Relaxed point defects in HfSn5Ba6O18 (P-3m1)

Each is one defect in a periodic cell, named by the atoms that it adds and removes. Nearby atoms may have rearranged, and its site needn't be the most stable one. Unless it was free, the lattice is the bulk crystal's, which may come from another functional.

O in place of one Ba atom (Ba17Hf3O55Sn15, charge -3, atomic moments summing to 0.9 μB), loosely relaxed in r2SCAN:
90
Lattice="8.779 5.0685 0 0 10.1371 0 0 0 14.3366" pbc="T T T"
Hf 2.863 5.042 0.022
Hf 5.875 10.133 0.04
Hf 0.071 0.162 0.124
O 2.047 10.624 0.659
O 7.081 5.763 1.09
O 7.311 11.095 1.145
O 2.998 3.373 1.168
Ba 5.831 3.376 1.199
O 4.33 5.909 1.226
O 1.485 5.981 1.191
Ba 2.97 8.343 1.216
O 5.786 8.454 1.201
O 0.058 8.525 1.27
O 4.509 11.027 1.287
O 0.629 1.485 1.679
Sn 2.767 1.687 2.286
Sn 5.881 6.767 2.356
Sn 8.773 11.807 2.362
O 2.799 10.129 3.527
Ba 5.837 10.157 3.538
Ba 2.908 5.042 3.554
O 5.796 5.078 3.609
O 1.452 7.546 3.633
O 4.389 7.63 3.59
O 4.383 12.626 3.597
O 7.315 12.699 3.596
O 7.259 7.53 3.69
O 8.707 10.211 3.666
Ba 8.705 15.154 3.665
O 1.651 2.645 3.803
Sn 8.772 8.455 4.714
Sn 5.81 3.37 4.761
Sn 2.904 8.459 4.756
Ba 2.914 1.7 5.942
O 4.358 9.348 5.935
O 0.008 1.699 5.992
O 4.357 4.218 5.984
O 7.263 4.24 6
O 1.39 4.293 6.021
O 2.956 6.791 5.997
Ba 5.838 6.772 5.951
O 1.438 9.278 5.988
O 7.295 9.266 5.989
O 5.866 11.84 5.992
Ba 8.759 11.814 5.956
Sn 2.902 5.085 7.159
Sn 8.756 5.082 7.177
Sn 5.839 10.142 7.151
O 2.907 3.386 8.34
O 5.804 8.455 8.342
O 1.451 0.839 8.37
Ba 5.842 3.395 8.365
O 1.452 5.935 8.356
O 4.369 5.91 8.382
O 7.288 5.934 8.351
Ba 2.91 8.462 8.37
Ba 8.768 8.46 8.353
O 4.38 10.987 8.353
O 7.296 10.983 8.368
O 8.748 13.527 8.358
Sn 2.919 1.711 9.541
Sn 5.841 6.781 9.564
Sn 8.772 11.837 9.558
O 1.467 2.573 10.723
O 4.421 2.573 10.694
O 5.854 5.096 10.748
O 1.509 7.587 10.682
O 7.32 7.628 10.715
O 2.936 10.166 10.741
O 8.763 10.151 10.733
O 7.324 12.695 10.743
Ba 2.915 5.096 10.762
Ba 8.774 5.083 10.809
O 4.391 7.644 10.751
Ba 5.851 10.149 10.772
Sn 5.873 3.412 11.975
Sn 2.903 8.466 11.979
Sn 8.765 8.473 11.998
O 0.005 1.656 13.041
Ba 2.974 1.765 13.038
O 1.497 4.282 13.042
O 1.317 9.201 13.004
O 7.241 9.324 13.047
O 4.371 4.249 13.115
O 7.317 4.235 13.149
O 2.947 6.755 13.129
O 5.824 11.83 13.108
Ba 5.875 6.761 13.182
O 4.36 9.33 13.152
Ba 8.764 11.879 13.182

O in place of one Hf atom (Ba18Hf2O55Sn15, charge -2), loosely relaxed in r2SCAN:
90
Lattice="8.779 5.0685 0 0 10.1371 0 0 0 14.3366" pbc="T T T"
Ba 6.085 3.529 1.097
Ba 2.745 8.477 1.09
O 4.254 10.948 1.102
O 2.924 3.374 1.199
O 1.4 5.821 1.176
O 5.76 8.512 1.248
O 1.194 1.063 1.254
O 4.254 5.958 1.255
O 7.136 5.981 1.31
O 0.02 8.345 1.311
Ba 8.659 8.457 1.252
O 7.223 10.968 1.255
Sn 2.984 1.753 2.385
Sn 5.758 6.798 2.417
Sn 8.762 11.788 2.408
Ba 8.669 5.053 3.409
O 2.837 10.138 3.49
O 1.47 2.534 3.578
Ba 2.911 5.071 3.577
O 1.494 7.513 3.63
O 4.385 7.644 3.648
O 7.276 7.638 3.647
Ba 5.828 10.143 3.584
O 8.75 10.125 3.612
O 4.416 12.628 3.604
O 5.763 5.08 3.67
O 7.311 12.656 3.672
Sn 5.841 3.378 4.798
Sn 8.762 8.427 4.788
Sn 2.888 8.455 4.765
O 1.434 9.288 5.945
Ba 2.904 1.677 5.957
O 1.438 4.217 5.979
O 4.34 4.167 5.983
O 7.272 4.244 6.025
O 2.936 6.759 5.99
Ba 5.844 6.754 5.974
O 8.776 6.761 5.994
O 4.347 9.324 5.971
O 7.294 9.284 5.98
O 5.839 11.824 5.99
Ba 8.773 11.827 5.964
Sn 2.925 5.059 7.163
Sn 0.001 10.132 7.17
Sn 5.854 10.131 7.166
O 1.472 5.891 8.343
O 4.423 5.896 8.316
O 0.02 8.438 8.339
O 1.501 10.964 8.312
O 7.351 10.959 8.318
Ba 0.007 3.356 8.368
O 2.905 3.365 8.368
O 7.364 5.933 8.392
Ba 2.929 8.431 8.356
O 5.888 8.437 8.375
O 4.423 10.992 8.351
Ba 5.863 13.508 8.367
Sn 0.011 6.75 9.537
Sn 2.924 11.796 9.535
Sn 5.889 6.728 9.563
O 4.371 2.525 10.73
O 5.797 5.038 10.683
Ba 2.939 5.063 10.748
O 1.501 7.544 10.68
O 4.407 7.573 10.667
O 2.998 10.112 10.677
Ba 5.883 10.118 10.747
O 8.77 10.109 10.687
O 7.286 12.616 10.668
O 1.446 2.473 10.768
O 7.339 7.546 10.862
Ba 0.029 10.071 10.976
Sn 0.035 3.452 11.948
Sn 3.024 8.376 11.9
Sn 5.833 13.487 11.92
O 1.62 9.149 13.005
O 7.242 14.303 13.013
O 1.5 4.231 13.083
O 4.36 4.164 13.145
O 3.01 6.678 13.093
O 4.504 9.228 13.058
Ba 2.988 11.794 13.055
O 5.827 11.765 13.094
Ba 0.002 7.004 13.217
O 7.37 9.279 13.188
Ba 5.99 6.609 13.265
O 8.768 6.872 13.38
O 0.828 0.734 14.244
Hf 2.915 5.052 14.332
Hf 5.831 10.119 14.327

O in place of one Hf atom (Ba18Hf2O55Sn15, charge -4), loosely relaxed in r2SCAN:
90
Lattice="8.779 5.0685 0 0 10.1371 0 0 0 14.3366" pbc="T T T"
Ba 2.736 8.54 1.102
Ba 6.049 13.616 1.095
O 2.941 3.406 1.223
O 1.473 5.851 1.234
O 4.33 5.913 1.241
O 5.847 8.479 1.229
O 7.303 10.93 1.227
O 4.443 10.97 1.237
O 7.204 5.965 1.348
O 0.003 8.317 1.316
Ba 8.772 8.359 1.339
O 1.572 11.031 1.34
Sn 0 6.696 2.413
Sn 5.786 6.785 2.411
Sn 2.993 11.852 2.405
Ba 0 10.133 3.284
Ba 2.939 5.066 3.56
O 4.399 7.613 3.642
Ba 5.841 10.138 3.559
O 4.389 12.667 3.638
O 1.495 2.576 3.67
O 5.784 5.077 3.679
O 1.488 7.549 3.652
O 7.29 7.636 3.673
O 2.983 10.144 3.675
O 8.773 10.134 3.652
O 7.301 12.627 3.656
Sn 0.001 3.362 4.82
Sn 2.921 8.443 4.792
Sn 5.859 13.511 4.792
O 0.012 1.689 6.022
O 1.449 4.233 6.004
O 4.372 4.167 6.013
O 7.292 4.217 6.015
O 2.967 6.74 5.98
Ba 5.858 6.741 5.97
Ba 0.001 6.758 5.956
O 1.477 9.267 6.011
O 4.397 9.253 6.014
O 7.322 9.284 6.004
Ba 2.924 11.808 5.967
O 5.831 11.809 5.981
Sn 2.931 5.056 7.174
Sn 0.002 10.119 7.155
Sn 5.851 10.124 7.173
O 1.473 5.942 8.299
O 4.422 5.886 8.334
O 4.373 10.976 8.334
O 7.324 10.984 8.299
O 8.768 13.495 8.317
Ba 0.001 3.344 8.355
O 2.867 3.362 8.366
O 7.337 5.905 8.363
Ba 2.936 8.429 8.368
O 5.889 8.429 8.365
O 1.461 10.948 8.358
Ba 5.846 13.498 8.366
Sn 0.001 6.757 9.511
Sn 5.893 6.73 9.571
Sn 2.889 11.798 9.568
O 0.021 5.017 10.537
O 4.38 2.547 10.631
O 4.384 7.587 10.628
O 5.825 5.038 10.705
O 1.493 7.529 10.68
O 2.985 10.106 10.704
O 7.272 12.576 10.669
O 1.44 2.49 10.788
Ba 2.953 5.063 10.77
O 7.318 7.607 10.791
Ba 0.008 9.992 10.843
Ba 5.826 10.128 10.767
Sn 0.001 3.56 11.895
Sn 3.034 8.355 11.929
Sn 5.749 13.423 11.928
O 1.462 4.449 13.024
O 7.322 9.509 13.025
O 4.304 4.157 13.104
O 8.605 5.961 13.083
O 3.092 6.681 13.099
O 1.644 9.107 13.056
O 4.495 9.2 13.103
O 5.656 11.743 13.09
O 7.157 14.137 13.056
Ba 6.117 6.57 13.277
Ba 0.01 7.014 13.25
Ba 2.641 11.617 13.262
O 0.114 2.276 13.416
Hf 2.93 5.055 14.318
Hf 5.848 10.126 14.316

O in place of one Hf atom (Ba18Hf2O55Sn15, charge -1, atomic moments summing to 0.9 μB), loosely relaxed in r2SCAN:
90
Lattice="8.779 5.0685 0 0 10.1371 0 0 0 14.3366" pbc="T T T"
Hf 2.905 5.035 -0.001
Hf 5.839 10.116 -0.001
O 1.252 0.917 0.955
Ba 2.77 8.463 1.109
O 4.274 10.951 1.137
Ba 6.095 13.655 1.101
O 2.906 3.321 1.189
O 1.421 5.811 1.197
O 4.281 5.919 1.235
O 5.77 8.497 1.236
O 7.251 10.951 1.24
O 7.166 6.006 1.307
O 0.033 8.344 1.305
Ba 8.697 8.459 1.25
Sn 3.045 1.762 2.444
Sn 5.766 6.8 2.421
Sn 8.771 11.789 2.411
Ba 8.707 5.052 3.417
O 1.448 2.51 3.513
O 2.837 10.15 3.489
Ba 2.923 5.089 3.595
O 1.489 7.533 3.638
O 4.367 7.649 3.619
O 7.279 7.647 3.644
Ba 5.855 10.137 3.599
O 8.759 10.122 3.611
O 4.433 12.66 3.638
O 5.781 5.091 3.662
O 7.314 12.665 3.652
Sn 5.869 3.396 4.811
Sn 8.77 8.43 4.787
Sn 2.896 8.46 4.775
O 0.03 1.696 5.977
Ba 2.92 1.689 5.989
O 1.466 4.21 5.958
O 4.366 4.177 6.005
O 7.305 4.257 6.006
Ba 0.002 6.768 5.969
O 2.954 6.759 5.982
Ba 5.849 6.765 5.977
O 1.462 9.296 5.971
O 4.367 9.329 5.961
O 7.312 9.281 5.999
O 5.863 11.831 5.987
Sn 0.009 0.014 7.166
Sn 2.93 5.069 7.165
Sn 5.86 10.146 7.168
Ba 0.005 3.374 8.342
O 1.468 5.917 8.329
O 4.405 5.915 8.332
O 1.481 10.99 8.339
O 4.41 11.012 8.34
O 7.342 10.976 8.329
O 2.885 3.385 8.393
Ba 5.859 3.382 8.365
O 7.348 5.955 8.368
Ba 2.937 8.444 8.357
O 0.01 8.47 8.352
O 5.874 8.459 8.394
Sn 0.008 6.78 9.523
Sn 2.917 11.807 9.547
Sn 5.878 6.737 9.558
O 4.362 2.523 10.743
O 5.804 5.041 10.675
Ba 2.949 5.077 10.739
O 1.496 7.563 10.697
O 4.414 7.567 10.709
O 3.001 10.111 10.673
Ba 5.858 10.139 10.735
O 8.777 10.149 10.667
O 7.29 12.626 10.681
O 1.428 2.464 10.818
O 7.35 7.539 10.862
Ba 0.02 10.064 10.909
Sn 0.009 3.513 11.882
Sn 3.006 8.398 11.912
Sn 5.825 13.49 11.922
O 7.226 4.195 13.011
O 1.63 9.241 13.027
O 1.447 4.162 13.118
O 4.339 4.174 13.133
O 2.959 6.683 13.111
O 4.494 9.235 13.075
Ba 2.968 11.767 13.09
O 5.836 11.764 13.102
Ba 5.945 6.628 13.228
Ba 0.004 7.039 13.229
O 7.369 9.212 13.19
O 0.128 1.568 13.427
O 0.35 0.54 14.31

O in place of one Hf atom (Ba18Hf2O55Sn15, charge -3, atomic moments summing to 0.9 μB), loosely relaxed in r2SCAN:
90
Lattice="8.779 5.0685 0 0 10.1371 0 0 0 14.3366" pbc="T T T"
O 1.069 0.664 0.327
Ba 6.099 3.527 1.096
Ba 8.701 8.293 1.101
Ba 2.756 8.457 1.1
O 4.257 10.931 1.121
O 2.841 3.311 1.161
O 1.41 5.804 1.184
O 5.771 8.484 1.22
O 4.27 5.908 1.27
O 7.179 5.975 1.302
O 0 8.315 1.323
O 7.212 10.951 1.267
O 1.359 10.901 1.647
Sn 5.782 6.781 2.403
Sn 8.762 11.754 2.402
Sn 3.032 11.88 2.435
Ba 8.637 4.99 3.54
O 1.533 2.557 3.648
Ba 2.91 5.071 3.569
O 1.512 7.521 3.619
O 7.307 7.617 3.624
Ba 5.856 10.117 3.573
O 8.774 10.112 3.606
O 2.969 10.155 3.618
O 4.473 12.665 3.566
O 5.801 5.074 3.669
O 4.413 7.622 3.655
O 7.333 12.634 3.707
Sn 5.847 3.375 4.81
Sn 8.774 8.423 4.777
Sn 2.903 8.45 4.777
O 4.325 4.177 5.947
O 1.411 9.269 5.944
O 7.28 9.284 5.95
O 1.414 4.241 5.996
O 7.259 4.24 6.043
O 2.932 6.756 5.985
Ba 5.841 6.759 5.971
O 8.766 6.755 5.991
O 4.339 9.307 6.002
Ba 2.907 11.81 5.97
O 5.817 11.822 5.991
Ba 8.777 11.812 5.971
Sn 2.918 5.063 7.157
Sn 5.845 10.13 7.159
Sn 8.773 15.201 7.182
O 2.925 3.366 8.314
O 4.43 5.881 8.299
O 0.001 8.428 8.323
O 5.831 8.431 8.315
O 1.513 10.955 8.286
O 7.352 10.951 8.304
Ba 5.853 3.381 8.372
O 1.484 5.919 8.356
O 7.353 5.936 8.377
Ba 2.916 8.443 8.36
Ba 8.77 8.438 8.362
O 4.422 11.007 8.355
Sn 2.915 1.684 9.519
Sn 5.861 6.749 9.539
Sn 8.775 11.839 9.539
O 1.451 2.56 10.646
O 4.34 7.567 10.636
O 4.358 2.567 10.703
Ba 2.922 5.072 10.745
O 5.808 5.071 10.7
O 1.461 7.581 10.707
O 7.25 7.694 10.7
O 2.983 10.135 10.677
Ba 5.852 10.137 10.743
O 8.774 10.143 10.679
O 7.255 12.619 10.66
Ba 0.011 10.141 11.031
Sn 5.807 3.354 11.919
Sn 3.002 8.392 11.912
Sn 8.765 8.542 11.911
Ba 2.86 1.658 13.037
O 8.723 6.915 12.991
O 1.614 9.207 13.026
O 7.224 14.275 13.028
O 4.354 4.19 13.139
O 1.496 4.272 13.055
O 2.983 6.702 13.119
O 4.503 9.21 13.052
O 5.764 11.79 13.104
Ba 6.055 6.63 13.226
Ba 0.002 6.998 13.221
O 7.345 9.411 13.151
Hf 2.904 5.043 14.315
Hf 5.82 10.131 14.314

O in place of one Hf atom (Ba18Hf2O55Sn15, charge +1, atomic moments summing to 0.8 μB), loosely relaxed in r2SCAN:
90
Lattice="8.779 5.0685 0 0 10.1371 0 0 0 14.3366" pbc="T T T"
O 8.77 5.536 0.434
O 1.115 0.843 1.113
O 7.629 5.927 1.084
Ba 2.759 8.469 1.132
Ba 6.016 13.542 1.132
O 2.872 3.291 1.171
Ba 0.01 3.484 1.197
O 4.507 5.844 1.186
O 5.904 8.365 1.181
O 4.279 10.904 1.192
O 1.52 5.859 1.262
O 0.003 8.345 1.322
O 7.266 10.927 1.256
Sn -0.001 6.71 2.43
Sn 3.038 1.758 2.476
Sn 5.742 6.827 2.477
O 1.462 2.514 3.546
O 5.926 5.077 3.52
O 7.319 7.576 3.547
O 2.839 10.145 3.512
O 4.45 2.568 3.61
O 0.002 5.02 3.587
Ba 2.915 5.082 3.619
O 4.33 7.642 3.61
Ba 5.869 10.153 3.619
Ba 8.772 15.156 3.627
O 1.466 7.56 3.661
O 7.312 12.636 3.656
Sn 0 3.35 4.782
Sn 5.881 3.395 4.809
Sn 2.896 8.467 4.807
O 1.48 4.211 5.945
O 4.374 9.337 5.935
O 7.297 9.277 5.941
O 0.004 1.689 5.974
Ba 2.927 1.696 6.012
O 4.393 4.248 5.952
O 7.318 4.255 5.979
O 2.944 6.77 5.993
Ba 5.848 6.765 6.013
O 1.453 9.321 5.979
O 5.839 11.838 5.991
Ba 8.774 11.812 5.998
Sn 2.922 5.071 7.167
Sn 8.776 5.077 7.193
Sn 5.848 10.142 7.159
O 1.452 5.902 8.335
O 7.314 5.928 8.349
O 5.826 8.439 8.323
Ba 8.761 8.452 8.349
O 4.384 10.979 8.348
O 7.322 10.965 8.334
O 8.773 13.516 8.344
O 1.459 0.858 8.357
O 2.901 3.375 8.369
O 4.393 5.896 8.355
Ba 2.918 8.439 8.365
Ba 5.858 13.514 8.366
Sn 5.868 6.758 9.54
Sn 2.918 11.804 9.543
Sn 8.775 11.84 9.533
O 0 5.093 10.697
Ba 2.926 5.081 10.732
O 5.83 5.07 10.729
O 1.483 7.566 10.718
O 4.405 7.574 10.724
O 7.293 7.656 10.734
O 2.945 10.128 10.724
Ba 5.849 10.138 10.717
O 4.358 12.647 10.737
O 7.284 12.633 10.711
O 1.448 2.527 10.783
Ba -0.001 10.081 10.877
Sn 2.987 8.403 11.915
Sn 8.76 8.575 11.913
Sn 5.798 13.474 11.918
O 0.206 1.724 12.874
O 4.329 4.169 13.118
O 7.196 4.192 13.055
O 1.445 4.298 13.141
Ba 5.919 6.691 13.097
O 1.594 9.231 13.076
O 4.461 9.248 13.106
Ba 2.898 11.754 13.123
O 2.991 6.729 13.158
Ba 0.004 6.972 13.185
O 7.328 9.279 13.181
O 5.841 11.791 13.161
Hf 2.936 5.049 14.316
Hf 5.842 10.106 14.325

O in place of one Sn atom (Ba18Hf3O55Sn14, charge -2), loosely relaxed in r2SCAN:
90
Lattice="8.779 5.0685 0 0 10.1371 0 0 0 14.3366" pbc="T T T"
Hf 5.856 10.135 -0.001
O 4.417 5.912 1.147
Ba 0.011 3.354 1.204
O 2.901 3.38 1.226
O 1.462 5.897 1.161
O 7.357 5.938 1.207
O 0.01 8.444 1.186
Ba 2.927 8.43 1.195
O 5.892 8.448 1.227
O 1.49 10.976 1.151
O 4.412 11 1.179
O 7.338 10.968 1.155
Ba 5.861 13.503 1.204
Sn 0.013 6.742 2.359
Sn 5.891 6.729 2.389
Sn 2.922 11.796 2.367
O -0.001 5.006 3.498
O 5.79 5.017 3.486
O 1.51 7.531 3.503
O 4.403 7.564 3.504
O 3 10.095 3.499
O 7.294 12.606 3.508
O 1.437 2.435 3.624
Ba 2.951 5.062 3.601
Ba 5.884 10.118 3.608
O 4.38 12.642 3.575
O 7.346 7.514 3.713
Ba 0.034 10.069 3.806
Sn 3.019 8.375 4.726
Sn 5.838 13.487 4.738
Sn 0.039 3.439 4.783
O 1.618 9.15 5.83
O 7.239 14.307 5.834
O 1.543 4.169 5.91
O 2.983 6.675 5.926
O 4.509 9.236 5.889
Ba 3.025 11.802 5.904
O 5.847 11.768 5.943
O 4.385 4.189 5.988
O 7.395 9.288 6.022
Ba 5.969 6.628 6.1
Ba 0.012 7.002 6.062
O 8.72 6.854 6.272
O 0.799 0.786 6.989
Sn 2.912 5.049 7.166
Sn 5.835 10.122 7.162
Ba 2.752 8.483 8.249
Ba 6.067 3.517 8.261
O 1.378 5.8 8.331
O 4.23 10.917 8.27
O 1.194 1.114 8.422
O 2.979 3.395 8.378
O 4.226 6.001 8.421
O 5.801 8.511 8.41
Ba 8.66 8.487 8.423
O 7.191 10.999 8.427
O 7.109 5.953 8.48
O 0.03 8.331 8.477
Sn 2.968 1.748 9.545
Sn 5.753 6.794 9.595
Sn 8.758 11.787 9.589
Ba 8.677 5.062 10.534
O 1.478 2.554 10.745
Ba 2.908 5.074 10.722
O 2.81 10.139 10.668
Ba 5.827 10.144 10.736
O 5.736 5.081 10.846
O 1.499 7.494 10.801
O 7.281 7.62 10.812
O 4.403 7.662 10.822
O 8.725 10.13 10.787
O 4.407 12.596 10.784
O 7.323 12.673 10.839
Sn 2.888 8.457 11.94
Sn 5.84 3.373 11.971
Sn 8.763 8.424 11.965
O 1.446 4.213 13.143
O 2.945 6.753 13.149
Ba 5.845 6.752 13.133
O 1.44 9.273 13.132
O 4.351 9.322 13.139
Ba 2.905 11.811 13.116
Ba 8.77 11.825 13.126
O 0.01 1.682 13.152
O 4.345 4.153 13.16
O 7.272 4.239 13.189
O 7.302 9.27 13.157
O 5.854 11.813 13.154
Hf 2.929 5.065 14.332
Hf 8.777 15.194 14.335

O in place of one Sn atom (Ba18Hf3O55Sn14, charge -4), loosely relaxed in r2SCAN:
90
Lattice="8.779 5.0685 0 0 10.1371 0 0 0 14.3366" pbc="T T T"
Hf 8.756 15.17 0.002
Ba 8.66 8.405 1.086
Ba 5.808 3.374 1.202
O 1.415 5.865 1.194
Ba 2.905 8.436 1.196
O 5.781 8.423 1.216
O 8.743 13.447 1.237
O 3.026 3.399 1.319
O 7.262 5.839 1.254
O 4.349 5.881 1.312
O 1.406 10.943 1.285
O 4.299 10.931 1.263
O 7.208 10.994 1.307
Sn 2.886 1.692 2.393
Sn 5.825 6.743 2.392
Sn 8.754 11.785 2.384
O 1.463 2.553 3.622
Ba 2.9 5.037 3.554
O 5.84 5.073 3.645
O 1.483 7.562 3.558
O 4.402 7.637 3.616
O 7.309 7.586 3.57
O 2.872 10.147 3.648
Ba 5.812 10.128 3.575
O 8.75 10.133 3.623
O 4.405 12.624 3.603
O 7.339 12.688 3.636
Ba 8.753 15.177 3.572
Sn 2.9 8.43 4.775
Sn 8.751 8.424 4.785
Sn 5.835 13.492 4.781
O 4.344 4.187 5.928
O 2.931 6.716 5.911
O 8.752 6.695 5.9
O 1.39 9.205 5.947
O 7.254 9.245 5.925
O 5.811 11.782 5.926
Ba 2.9 1.68 5.967
O 1.413 4.21 5.981
Ba 5.848 6.75 5.964
O 4.328 9.286 5.994
Ba 8.757 11.794 5.971
O 7.272 14.314 6.013
Sn 2.905 5.05 7.127
Sn 8.763 5.061 7.157
Sn 5.844 10.119 7.151
O 1.504 10.944 8.248
O 7.3 11.054 8.233
O 2.98 3.373 8.293
O 4.412 5.909 8.253
O 7.299 5.894 8.297
O 1.505 5.988 8.283
O 5.808 8.448 8.311
O 4.398 10.988 8.319
Ba 2.914 8.441 8.392
O 0.01 8.47 8.37
Ba 5.852 13.494 8.386
Ba 8.777 8.439 8.643
Sn 5.793 6.72 9.516
Sn 2.975 11.766 9.527
Sn 8.769 11.89 9.542
O 1.591 2.453 10.634
Ba 2.842 4.976 10.62
O 8.71 10.24 10.562
O 5.76 5.009 10.683
O 4.302 7.545 10.683
O 7.175 7.511 10.651
O 2.912 10.05 10.69
O 4.438 12.6 10.732
O 7.281 12.725 10.734
Ba 8.771 5.307 10.836
O 1.451 7.588 10.8
Ba 6.063 10.01 10.826
Sn 5.812 3.387 11.94
Sn 2.93 8.411 11.957
O 1.61 4.973 12.792
Ba 2.828 1.637 13.003
Ba 6.034 6.881 13.023
O 4.371 4.228 13.135
O 4.373 9.377 13.075
Ba 8.619 11.793 13.059
O 7.261 4.202 13.152
O 8.739 6.593 13.25
O 1.467 9.238 13.182
O 5.796 11.889 13.205
O 3.173 6.912 13.311
O 7.217 9.404 13.292
O 1.544 3.756 13.565
Hf 2.952 5.091 14.327
Hf 5.79 10.152 14.331

O in place of one Sn atom (Ba18Hf3O55Sn14, charge -1, atomic moments summing to 0.9 μB), loosely relaxed in r2SCAN:
90
Lattice="8.779 5.0685 0 0 10.1371 0 0 0 14.3366" pbc="T T T"
Hf 5.864 10.15 0
O 1.478 0.853 1.184
Ba 0.007 3.37 1.187
O 2.888 3.386 1.228
O 1.456 5.915 1.153
O 4.398 5.92 1.173
O 7.342 5.949 1.196
Ba 2.937 8.45 1.198
O 0.004 8.459 1.175
O 5.874 8.453 1.225
O 4.404 11.011 1.173
O 7.336 10.973 1.167
Ba 5.859 13.519 1.211
Sn 5.88 6.74 2.389
Sn 0.009 6.776 2.353
Sn 2.923 11.81 2.379
O 5.804 5.038 3.509
O 0.016 5.075 3.504
O 1.508 7.57 3.512
O 3.011 10.109 3.507
O 7.289 12.625 3.515
Ba 2.95 5.074 3.601
O 4.416 7.571 3.553
Ba 5.865 10.135 3.597
O 4.375 12.66 3.58
O 1.43 2.465 3.653
O 7.363 7.539 3.687
Ba 0.018 10.062 3.752
Sn 0.017 3.508 4.72
Sn 3.004 8.398 4.741
Sn 5.828 13.49 4.751
O 7.217 4.183 5.853
O 2.942 6.681 5.938
O 1.632 9.236 5.853
O 4.496 9.232 5.92
Ba 2.974 11.764 5.936
O 5.839 11.755 5.944
O 1.462 4.136 5.968
O 4.338 4.174 5.975
O 7.379 9.209 6.018
Ba 5.929 6.636 6.076
Ba 0.005 7.019 6.067
O 0.107 1.556 6.237
O 0.336 0.538 7.147
Sn 2.902 5.03 7.168
Sn 5.84 10.118 7.167
O 1.249 0.925 8.112
Ba 6.076 3.516 8.266
Ba 2.785 8.452 8.265
O 4.259 10.949 8.312
O 2.911 3.333 8.365
O 1.421 5.806 8.359
O 4.284 5.926 8.401
O 5.784 8.505 8.405
Ba 8.689 8.465 8.401
O 7.238 10.965 8.397
O 7.164 6.001 8.481
O 0.037 8.339 8.475
Sn 3.037 1.763 9.613
Sn 5.771 6.796 9.591
Sn 8.769 11.792 9.583
Ba 8.701 5.051 10.574
O 1.442 2.5 10.673
Ba 2.92 5.09 10.736
O 2.825 10.149 10.658
Ba 5.852 10.139 10.739
O 5.773 5.091 10.829
O 1.483 7.525 10.816
O 4.373 7.645 10.781
O 7.27 7.641 10.822
O 8.75 10.125 10.762
O 4.416 12.65 10.826
O 7.31 12.652 10.821
Sn 2.9 8.46 11.945
Sn 5.867 3.394 11.981
Sn 8.771 8.434 11.954
O 0.033 1.701 13.144
Ba 2.919 1.689 13.148
O 1.476 4.21 13.111
Ba 0.005 6.764 13.122
Ba 5.851 6.765 13.134
O 1.468 9.302 13.139
O 4.373 9.331 13.117
O 4.382 4.184 13.181
O 7.31 4.255 13.163
O 2.958 6.762 13.153
O 7.323 9.288 13.164
O 5.869 11.833 13.165
Hf 0.009 0.01 14.334
Hf 2.934 5.076 14.334

O in place of one Sn atom (Ba18Hf3O55Sn14, charge -3, atomic moments summing to 0.9 μB), loosely relaxed in r2SCAN:
90
Lattice="8.779 5.0685 0 0 10.1371 0 0 0 14.3366" pbc="T T T"
Hf 2.997 5.117 0.035
Hf 5.812 10.142 0.002
Hf 8.76 15.186 0.008
O 1.413 5.851 1.163
O 5.778 8.431 1.243
Ba 8.644 8.408 1.16
Ba 2.899 8.463 1.197
O 4.302 10.966 1.246
O 8.745 13.449 1.232
Ba 5.837 13.494 1.208
O 2.958 3.408 1.255
O 4.354 5.894 1.262
O 7.267 5.856 1.261
O 1.412 10.933 1.284
O 7.213 10.995 1.306
Sn 2.881 1.692 2.389
Sn 5.831 6.748 2.404
Sn 8.756 11.786 2.385
O 1.446 2.542 3.605
Ba 2.891 5.044 3.591
O 5.823 5.062 3.608
O 1.475 7.565 3.556
O 4.375 7.597 3.6
O 7.296 7.591 3.601
O 2.893 10.133 3.622
Ba 5.808 10.133 3.592
O 8.762 10.123 3.606
O 4.38 12.656 3.589
O 7.319 12.675 3.624
Ba 8.753 15.176 3.588
Sn 2.904 8.432 4.777
Sn 8.755 8.432 4.8
Sn 5.834 13.502 4.781
O 4.359 4.218 5.926
O 2.916 6.728 5.924
O 8.758 6.72 5.93
O 1.412 9.241 5.939
O 7.279 9.28 5.943
O 5.811 11.801 5.943
Ba 2.901 1.676 5.973
O 1.441 4.213 5.96
Ba 5.849 6.753 5.977
O 4.358 9.282 5.968
Ba 8.757 11.801 5.98
O 7.294 14.334 5.976
Sn 2.91 5.056 7.134
Sn 8.768 5.064 7.159
Sn 5.848 10.123 7.16
O 2.987 3.371 8.286
O 4.4 5.917 8.279
O 7.291 5.877 8.302
O 1.49 5.963 8.294
O 0.009 8.447 8.337
O 5.813 8.444 8.31
O 1.493 10.944 8.28
O 4.384 10.974 8.313
O 7.296 11.033 8.288
Ba 2.92 8.444 8.38
Ba 5.86 13.5 8.379
Ba 0.012 3.377 8.646
Sn 5.805 6.727 9.521
Sn 2.982 11.777 9.531
Sn 8.778 11.89 9.551
Ba 2.87 4.993 10.617
O 8.752 10.255 10.627
O 1.611 2.468 10.652
O 5.762 5.026 10.708
O 4.321 7.545 10.712
O 7.196 7.521 10.651
O 2.963 10.069 10.713
O 4.469 12.599 10.716
O 7.313 12.753 10.746
Ba 0.007 0.239 10.818
O 1.462 7.631 10.76
Ba 6.068 10.02 10.821
Sn 5.816 3.39 11.937
Sn 2.923 8.415 11.94
O 1.454 4.798 12.737
Ba 6.066 6.894 13.014
Ba 2.879 11.743 12.999
O 4.316 4.209 13.124
O 4.365 9.295 13.13
Ba 8.642 11.836 13.066
O 7.245 4.225 13.169
O 3.011 6.807 13.228
O 1.462 9.244 13.174
O 5.8 11.876 13.193
O 8.766 6.628 13.256
O 7.237 9.392 13.294
O 1.431 3.68 13.486
